Relaxed surfaces of Co2Ni5 (C2/c)

Miller indices refer to the conventional cell with roughly a = 11.0 Å, b = 4.3 Å, c = 6.4 Å, beta = 93.3°. A slab's termination, or an adsorbate's site, needn't be the most stable one. Unless it was free, the lattice is the bulk crystal's, which may come from another functional.

A (31-1) slab (16 Co and 40 Ni atoms, net moment 61.5 μB), relaxed in r2SCAN:
56
Lattice="7.6517 0 0 -3.7902 7.5038 0 0 0 24.0444" pbc="T T F"
Co 2.518 0.03 7.153
Ni 0.951 6.545 7.21
Co 6.722 0.409 7.528
Ni 4.497 1.425 7.451
Ni -1.16 2.82 7.799
Ni 1.056 1.863 7.852
Ni 0.813 4.253 8.134
Ni 3.05 3.278 8.199
Ni 2.831 5.673 8.461
Ni 5.034 4.677 8.553
Co -2.875 7.087 8.823
Ni -0.639 6.075 8.907
Ni 2.902 1.039 9.241
Co 5.153 0.023 9.303
Co 4.894 2.448 9.585
Ni -0.491 1.457 9.667
Co 1.506 2.862 10.048
Ni -0.76 3.874 9.961
Ni 1.228 5.292 10.321
Ni 3.489 4.274 10.408
Ni 3.218 6.699 10.69
Ni -2.183 5.7 10.771
Ni 1.344 0.629 11.05
Ni -0.196 7.122 11.142
Co 3.334 2.041 11.426
Ni 5.59 1.052 11.498
Ni 5.322 3.455 11.801
Co -0.074 2.476 11.87
Ni 1.915 3.89 12.243
Co -0.341 4.868 12.174
Ni 1.647 6.292 12.546
Co 3.902 5.304 12.619
Ni 7.432 0.223 12.902
Ni -1.759 6.716 12.994
Ni 1.768 1.645 13.273
Ni 4.019 0.645 13.355
Ni 3.748 3.07 13.637
Ni 6.009 2.053 13.724
Co -1.921 4.483 13.996
Ni 0.345 3.471 14.083
Ni 0.076 5.887 14.377
Co 2.342 4.897 14.459
Co 2.083 7.322 14.741
Ni 4.335 6.305 14.804
Ni 0.224 1.27 15.137
Co 2.46 0.257 15.221
Ni 2.202 2.668 15.491
Ni 4.405 1.672 15.584
Ni 4.187 4.067 15.845
Ni -1.228 3.091 15.911
Ni 0.745 4.525 16.246
Ni -1.471 5.481 16.192
Co 0.514 6.936 16.517
Ni 2.74 5.92 16.594
Ni 6.286 0.8 16.834
Co -2.933 7.315 16.891

A (201) slab (8 Co and 20 Ni atoms, net moment 28.1 μB), relaxed in RPBE:
28
Lattice="4.3696 0 0 -2.1848 8.7808 0 0 0 20.1945" pbc="T T F"
Ni 0.714 5.001 7.047
Ni -1.452 6.266 7.047
Co 2.904 1.232 7.095
Ni 0.721 2.487 7.051
Ni 2.909 3.758 7.054
Co 0.707 7.521 7.083
Ni -1.453 8.769 7.051
Ni 1.452 1.247 9.078
Ni 3.648 2.507 9.077
Ni 1.468 3.763 9.096
Co -0.717 5.01 9.07
Ni 1.463 6.252 9.069
Co -0.722 7.514 9.051
Ni 1.462 8.755 9.066
Ni 2.907 1.263 11.128
Co 0.722 2.504 11.144
Ni 2.907 3.766 11.125
Co 0.717 5.007 11.125
Ni -1.468 6.254 11.098
Ni 0.721 7.51 11.118
Ni -1.452 8.77 11.117
Co 3.651 0.005 13.099
Ni 1.453 1.248 13.144
Co 3.663 2.496 13.112
Ni 1.452 3.751 13.147
Ni -0.714 5.016 13.148
Ni 1.461 6.259 13.141
Ni -0.721 7.53 13.144

A (201) slab with H added as an adsorbate (16 Co, 1 H and 40 Ni atoms, net moment 57 μB), relaxed in RPBE with the first 28 atoms held:
57
Lattice="8.7392 0 0 -2.1848 8.7808 0 0 0 20.1945" pbc="T T F"
Co 2.904 1.232 5.845
Co 7.273 1.232 5.845
Ni 0.721 2.487 5.801
Ni 5.09 2.487 5.801
Ni 2.909 3.758 5.804
Ni 7.279 3.758 5.804
Ni 0.714 5.001 5.797
Ni 5.084 5.001 5.797
Ni -1.452 6.266 5.797
Ni 2.917 6.266 5.797
Co 0.707 7.521 5.833
Co 5.077 7.521 5.833
Ni -1.453 8.769 5.801
Ni 2.916 8.769 5.801
Ni 1.452 1.247 7.828
Ni 5.822 1.247 7.828
Ni 3.648 2.507 7.827
Ni 8.018 2.507 7.827
Ni 1.468 3.763 7.846
Ni 5.838 3.763 7.846
Co -0.717 5.01 7.82
Co 3.652 5.01 7.82
Ni 1.463 6.252 7.819
Ni 5.833 6.252 7.819
Co -0.722 7.514 7.801
Co 3.648 7.514 7.801
Ni 1.462 8.755 7.816
Ni 5.832 8.755 7.816
Ni -1.466 6.255 9.845
Ni 2.909 1.265 9.876
Ni 7.281 1.263 9.876
Co 0.723 2.505 9.893
Co 5.095 2.505 9.893
Ni 2.909 3.768 9.875
Ni 7.281 3.77 9.883
Co 0.718 5.009 9.872
Co 5.089 5.01 9.875
Ni 2.898 6.257 9.854
Ni 0.725 7.513 9.865
Ni 5.093 7.512 9.868
Ni -1.447 8.765 9.873
Ni 2.92 8.772 9.866
Co 3.657 0.019 11.846
Co 8.02 0.003 11.847
Ni 1.453 1.245 11.89
Ni 5.827 1.249 11.893
Co 3.664 2.496 11.861
Co 8.034 2.49 11.86
Ni 1.463 3.736 11.894
Ni 5.82 3.75 11.895
Ni -0.72 5.005 11.926
Ni 3.655 5.014 11.895
Ni 1.468 6.261 11.92
Ni 5.814 6.258 11.887
Ni -0.724 7.532 11.926
Ni 3.649 7.533 11.891
H 0.014 6.269 12.841

A (201) slab with H added as an adsorbate (16 Co, 1 H and 40 Ni atoms, net moment 57 μB), relaxed in RPBE with the first 28 atoms held:
57
Lattice="8.7392 0 0 -2.1848 8.7808 0 0 0 20.1945" pbc="T T F"
Co 2.904 1.232 5.845
Co 7.273 1.232 5.845
Ni 0.721 2.487 5.801
Ni 5.09 2.487 5.801
Ni 2.909 3.758 5.804
Ni 7.279 3.758 5.804
Ni 0.714 5.001 5.797
Ni 5.084 5.001 5.797
Ni -1.452 6.266 5.797
Ni 2.917 6.266 5.797
Co 0.707 7.521 5.833
Co 5.077 7.521 5.833
Ni -1.453 8.769 5.801
Ni 2.916 8.769 5.801
Ni 1.452 1.247 7.828
Ni 5.822 1.247 7.828
Ni 3.648 2.507 7.827
Ni 8.018 2.507 7.827
Ni 1.468 3.763 7.846
Ni 5.838 3.763 7.846
Co -0.717 5.01 7.82
Co 3.652 5.01 7.82
Ni 1.463 6.252 7.819
Ni 5.833 6.252 7.819
Co -0.722 7.514 7.801
Co 3.648 7.514 7.801
Ni 1.462 8.755 7.816
Ni 5.832 8.755 7.816
Ni -1.464 6.251 9.842
Ni 2.905 6.255 9.846
Ni 2.911 1.263 9.876
Ni 7.284 1.258 9.882
Co 0.725 2.503 9.892
Co 5.097 2.504 9.891
Ni 2.912 3.766 9.874
Ni 7.28 3.765 9.874
Co 0.72 5.008 9.873
Co 5.095 5.015 9.88
Ni 0.718 7.511 9.876
Ni 5.095 7.51 9.867
Ni -1.45 8.77 9.865
Ni 2.922 8.77 9.865
Co 3.655 0.006 11.844
Co 8.022 0.009 11.877
Ni 5.826 1.244 11.889
Ni 1.463 1.258 11.887
Co 3.668 2.495 11.859
Co 8.034 2.494 11.858
Ni 5.824 3.748 11.891
Ni 1.459 3.751 11.895
Ni -0.7 4.999 11.892
Ni 3.658 5.012 11.894
Ni 1.464 6.253 11.887
Ni 5.828 6.254 11.92
Ni -0.707 7.531 11.925
Ni 3.634 7.528 11.887
H 6.587 7.505 12.836

A (201) slab with H added as an adsorbate (16 Co, 1 H and 40 Ni atoms, net moment 57 μB), relaxed in RPBE with the first 28 atoms held:
57
Lattice="8.7392 0 0 -2.1848 8.7808 0 0 0 20.1945" pbc="T T F"
Co 2.904 1.232 5.845
Co 7.273 1.232 5.845
Ni 0.721 2.487 5.801
Ni 5.09 2.487 5.801
Ni 2.909 3.758 5.804
Ni 7.279 3.758 5.804
Ni 0.714 5.001 5.797
Ni 5.084 5.001 5.797
Ni -1.452 6.266 5.797
Ni 2.917 6.266 5.797
Co 0.707 7.521 5.833
Co 5.077 7.521 5.833
Ni -1.453 8.769 5.801
Ni 2.916 8.769 5.801
Ni 1.452 1.247 7.828
Ni 5.822 1.247 7.828
Ni 3.648 2.507 7.827
Ni 8.018 2.507 7.827
Ni 1.468 3.763 7.846
Ni 5.838 3.763 7.846
Co -0.717 5.01 7.82
Co 3.652 5.01 7.82
Ni 1.463 6.252 7.819
Ni 5.833 6.252 7.819
Co -0.722 7.514 7.801
Co 3.648 7.514 7.801
Ni 1.462 8.755 7.816
Ni 5.832 8.755 7.816
Ni -1.462 6.257 9.85
Ni 2.905 6.255 9.847
Ni 2.906 1.264 9.884
Ni 7.284 1.26 9.882
Co 0.728 2.503 9.894
Co 5.095 2.504 9.892
Ni 2.91 3.766 9.875
Ni 7.279 3.765 9.876
Co 0.72 5.009 9.874
Co 5.092 5.011 9.875
Ni 0.722 7.51 9.872
Ni 5.098 7.517 9.869
Ni -1.448 8.77 9.858
Ni 2.92 8.772 9.866
Co 3.674 0.001 11.846
Co 8.016 0.003 11.876
Ni 1.459 1.247 11.931
Ni 5.829 1.246 11.889
Co 3.664 2.499 11.857
Co 8.026 2.515 11.858
Ni 5.822 3.749 11.897
Ni 1.457 3.75 11.894
Ni -0.709 5.018 11.892
Ni 3.655 5.014 11.898
Ni 5.824 6.243 11.886
Ni 1.461 6.257 11.887
Ni -0.718 7.53 11.932
Ni 3.654 7.528 11.889
H -1.424 8.762 12.864

A (201) slab with OH added as an adsorbate (16 Co, 1 H, 40 Ni and 1 O atoms, net moment 57.3 μB), relaxed in RPBE with the first 28 atoms held:
58
Lattice="8.7392 0 0 -2.1848 8.7808 0 0 0 20.1945" pbc="T T F"
Co 2.904 1.232 5.845
Co 7.273 1.232 5.845
Ni 0.721 2.487 5.801
Ni 5.09 2.487 5.801
Ni 2.909 3.758 5.804
Ni 7.279 3.758 5.804
Ni 0.714 5.001 5.797
Ni 5.084 5.001 5.797
Ni -1.452 6.266 5.797
Ni 2.917 6.266 5.797
Co 0.707 7.521 5.833
Co 5.077 7.521 5.833
Ni -1.453 8.769 5.801
Ni 2.916 8.769 5.801
Ni 1.452 1.247 7.828
Ni 5.822 1.247 7.828
Ni 3.648 2.507 7.827
Ni 8.018 2.507 7.827
Ni 1.468 3.763 7.846
Ni 5.838 3.763 7.846
Co -0.717 5.01 7.82
Co 3.652 5.01 7.82
Ni 1.463 6.252 7.819
Ni 5.833 6.252 7.819
Co -0.722 7.514 7.801
Co 3.648 7.514 7.801
Ni 1.462 8.755 7.816
Ni 5.832 8.755 7.816
Ni -1.462 6.253 9.842
Ni 2.905 6.255 9.84
Ni 2.925 1.261 9.905
Ni 7.264 1.263 9.904
Co 0.731 2.506 9.883
Co 5.09 2.503 9.906
Ni 2.917 3.76 9.878
Ni 7.281 3.766 9.868
Co 0.722 5.009 9.864
Co 5.089 5.011 9.868
Ni 0.732 7.517 9.872
Ni 5.095 7.513 9.859
Ni -1.446 8.772 9.855
Ni 2.91 8.776 9.885
Co 5.855 8.766 11.841
Ni 1.411 1.247 11.874
Co 3.649 2.538 11.924
Co 8.051 2.519 11.852
Ni 1.46 3.752 11.89
Ni 5.855 3.796 11.875
Ni -0.697 5.019 11.893
Ni 3.665 5.016 11.891
Ni 1.474 6.248 11.881
Ni 5.846 6.264 11.89
Ni -0.715 7.525 11.882
Ni 3.684 7.488 11.872
Co 1.436 8.734 11.922
Ni 5.913 1.252 11.97
O 4.38 1.234 13.28
H 4.389 1.231 14.251

A (201) slab with OH added as an adsorbate (16 Co, 1 H, 40 Ni and 1 O atoms, net moment 57.4 μB), relaxed in RPBE with the first 28 atoms held:
58
Lattice="8.7392 0 0 -2.1848 8.7808 0 0 0 20.1945" pbc="T T F"
Co 2.904 1.232 5.845
Co 7.273 1.232 5.845
Ni 0.721 2.487 5.801
Ni 5.09 2.487 5.801
Ni 2.909 3.758 5.804
Ni 7.279 3.758 5.804
Ni 0.714 5.001 5.797
Ni 5.084 5.001 5.797
Ni -1.452 6.266 5.797
Ni 2.917 6.266 5.797
Co 0.707 7.521 5.833
Co 5.077 7.521 5.833
Ni -1.453 8.769 5.801
Ni 2.916 8.769 5.801
Ni 1.452 1.247 7.828
Ni 5.822 1.247 7.828
Ni 3.648 2.507 7.827
Ni 8.018 2.507 7.827
Ni 1.468 3.763 7.846
Ni 5.838 3.763 7.846
Co -0.717 5.01 7.82
Co 3.652 5.01 7.82
Ni 1.463 6.252 7.819
Ni 5.833 6.252 7.819
Co -0.722 7.514 7.801
Co 3.648 7.514 7.801
Ni 1.462 8.755 7.816
Ni 5.832 8.755 7.816
Ni -1.468 6.256 9.835
Ni 2.902 6.254 9.841
Ni 0.744 0.003 9.881
Ni 2.918 1.265 9.905
Ni 7.277 1.263 9.867
Co 0.734 2.493 9.902
Co 5.082 2.505 9.905
Ni 2.915 3.756 9.882
Ni 7.279 3.766 9.866
Co 0.716 5.013 9.863
Co 5.087 5.008 9.866
Ni 0.73 7.525 9.879
Ni 5.096 7.509 9.86
Ni 2.908 8.77 9.874
Co 8.026 2.506 11.845
Co 5.824 8.77 11.836
Ni 5.873 1.252 11.871
Co 3.685 2.579 11.936
Ni 1.427 3.792 11.875
Ni 5.829 3.761 11.889
Ni -0.722 5.01 11.893
Ni 3.659 5.032 11.893
Ni 1.464 6.255 11.884
Ni 5.825 6.261 11.888
Ni -0.748 7.48 11.869
Ni 3.654 7.526 11.888
Co 1.497 8.72 11.925
Ni 1.391 1.233 11.984
O 2.959 1.248 13.272
H 2.964 1.231 14.243

A (201) slab with OH added as an adsorbate (16 Co, 1 H, 40 Ni and 1 O atoms, net moment 57.2 μB), relaxed in RPBE with the first 28 atoms held:
58
Lattice="8.7392 0 0 -2.1848 8.7808 0 0 0 20.1945" pbc="T T F"
Co 2.904 1.232 5.845
Co 7.273 1.232 5.845
Ni 0.721 2.487 5.801
Ni 5.09 2.487 5.801
Ni 2.909 3.758 5.804
Ni 7.279 3.758 5.804
Ni 0.714 5.001 5.797
Ni 5.084 5.001 5.797
Ni -1.452 6.266 5.797
Ni 2.917 6.266 5.797
Co 0.707 7.521 5.833
Co 5.077 7.521 5.833
Ni -1.453 8.769 5.801
Ni 2.916 8.769 5.801
Ni 1.452 1.247 7.828
Ni 5.822 1.247 7.828
Ni 3.648 2.507 7.827
Ni 8.018 2.507 7.827
Ni 1.468 3.763 7.846
Ni 5.838 3.763 7.846
Co -0.717 5.01 7.82
Co 3.652 5.01 7.82
Ni 1.463 6.252 7.819
Ni 5.833 6.252 7.819
Co -0.722 7.514 7.801
Co 3.648 7.514 7.801
Ni 1.462 8.755 7.816
Ni 5.832 8.755 7.816
Ni -1.459 6.251 9.838
Ni 2.918 1.254 9.881
Ni 7.281 1.258 9.87
Co 0.727 2.503 9.882
Co 5.094 2.503 9.886
Ni 2.91 3.766 9.868
Ni 7.284 3.761 9.867
Co 0.731 5.018 9.896
Co 5.09 5.008 9.867
Ni 2.906 6.258 9.86
Ni 0.737 7.516 9.888
Ni 5.085 7.51 9.892
Ni -1.444 8.768 9.856
Ni 2.911 8.766 9.885
Co 8.037 0.011 11.844
Co 3.637 0.056 11.935
Ni 1.453 1.24 11.882
Ni 5.86 1.287 11.872
Co 3.669 2.488 11.854
Co 8.045 2.488 11.856
Ni 1.46 3.727 11.889
Ni 5.836 3.75 11.892
Ni -0.718 4.993 11.891
Ni 3.685 4.97 11.878
Ni 1.435 6.202 11.949
Ni 5.848 6.235 11.882
Ni -0.763 7.519 11.869
Ni 3.735 7.535 11.974
O 2.202 7.539 13.264
H 2.225 7.541 14.234
